Relaxed structures: Fm-3m La(111) on Fm-3m TaN(100)

5 cells of La(111) on 6 of TaN(100), with [1-21] along [011]; the film is strained by +0.2% and −3.6% in the plane and +2.1% along its normal. The learned potential PET-MAD placed the film on the substrate, for up to three pairs of terminations. DFT then relaxed up to 6 Å on each side of the interface, with the rest of the substrate held and the rest of the film rigid, and the same atoms of each slab alone.

The interface (La20N36Ta36), relaxed in r2SCAN+rVV10:
92
Lattice="-6.2063 0 0 -3.1032 -9.3095 0 0 0 35.84" pbc="T T F"
N -6.484 -6.307 6.531
N -3.381 -6.307 6.531
N -6.484 -3.204 6.531
N -3.381 -3.204 6.531
N -3.381 -0.101 6.531
N -0.277 -0.101 6.531
Ta -8.037 -7.862 6.892
Ta -4.934 -7.862 6.892
Ta -4.934 -4.759 6.892
Ta -1.831 -4.759 6.892
Ta -4.934 -1.655 6.892
Ta -1.831 -1.655 6.892
Ta -6.444 -6.285 8.817
Ta -3.341 -6.285 8.817
Ta -6.444 -3.182 8.817
Ta -3.341 -3.182 8.817
Ta -3.341 -0.079 8.817
Ta -0.238 -0.079 8.817
N -7.995 -7.833 9.069
N -4.892 -7.833 9.069
N -4.892 -4.73 9.069
N -1.789 -4.73 9.069
N -4.892 -1.627 9.069
N -1.789 -1.627 9.069
N -6.507 -6.299 11.072
N -3.404 -6.299 11.072
N -6.507 -3.196 11.072
N -3.404 -3.196 11.072
N -3.404 -0.093 11.072
N -0.301 -0.093 11.072
Ta -8.05 -7.848 11.283
Ta -4.947 -7.848 11.283
Ta -4.947 -4.745 11.283
Ta -1.844 -4.745 11.283
Ta -4.947 -1.641 11.283
Ta -1.844 -1.641 11.283
Ta -6.222 -9.168 13.271
Ta -3.119 -9.168 13.253
Ta -6.232 -6.072 13.266
Ta -3.12 -6.041 13.255
Ta -6.235 -2.939 13.253
Ta -3.13 -2.949 13.276
N -7.792 -7.618 13.537
N -4.669 -7.618 13.509
N -4.695 -4.501 13.529
N -1.576 -4.492 13.525
N -4.681 -1.407 13.577
N -1.587 -1.404 13.569
N -3.2 -9.217 15.525
N -6.283 -6.252 15.497
N -3.195 -5.962 15.497
N -6.29 -2.992 15.532
N -6.254 -9.141 15.566
N -3.151 -3.047 15.562
Ta -7.966 -7.613 15.737
Ta -4.636 -7.602 15.738
Ta -7.735 -4.627 15.739
Ta -4.851 -4.604 15.732
Ta -1.604 -1.461 15.802
Ta -4.73 -1.444 15.764
Ta -3.121 -6.138 17.739
Ta -6.258 -6.028 17.737
N -4.713 -7.739 17.846
Ta -6.167 -2.859 17.785
Ta -3.267 -2.848 17.765
Ta -6.144 -0.006 17.784
Ta -3.273 -0.015 17.764
N -7.766 -7.65 17.94
N -4.672 -4.529 17.926
N -1.618 -4.427 17.863
N -1.613 -1.419 18.139
N -4.713 -1.444 18.507
La -4.679 -8.399 20.324
La -1.588 -3.815 20.347
La -7.762 -7.365 20.487
La -4.652 -4.845 20.461
La -4.719 -1.444 20.837
La -3.18 -9.271 23.848
La -6.2 -7.447 23.891
La -3.124 -5.58 23.884
La -6.213 -3.783 23.895
La -2.992 -1.876 23.852
La -8.222 -7.516 26.791
La -5.118 -5.654 26.791
La -2.015 -3.792 26.791
La -5.118 -1.93 26.791
La -2.015 -0.068 26.791
La -4.072 -7.514 29.661
La -7.176 -5.652 29.661
La -4.072 -3.79 29.661
La -0.969 -1.928 29.661
La -4.072 -0.067 29.661

The strained slab of Fm-3m La(111) alone (La20), relaxed in r2SCAN+rVV10:
20
Lattice="-6.2063 0 0 -3.1032 -9.3095 0 0 0 22.4" pbc="T T F"
La -5.258 -4.545 6.828
La -5.272 -0.813 6.818
La -5.216 -8.286 6.872
La -2.157 -6.414 6.865
La -2.105 -2.679 6.873
La -7.224 -8.371 9.706
La -4.102 -6.437 9.707
La -7.183 -4.669 9.711
La -4.141 -2.749 9.715
La -0.971 -0.885 9.739
La -3.32 -8.268 12.726
La -6.423 -6.406 12.726
La -3.32 -4.545 12.726
La -6.423 -2.683 12.726
La -3.32 -0.821 12.726
La -5.377 -8.267 15.596
La -2.274 -6.405 15.596
La -5.377 -4.543 15.596
La -2.274 -2.681 15.596
La -5.377 -0.819 15.596
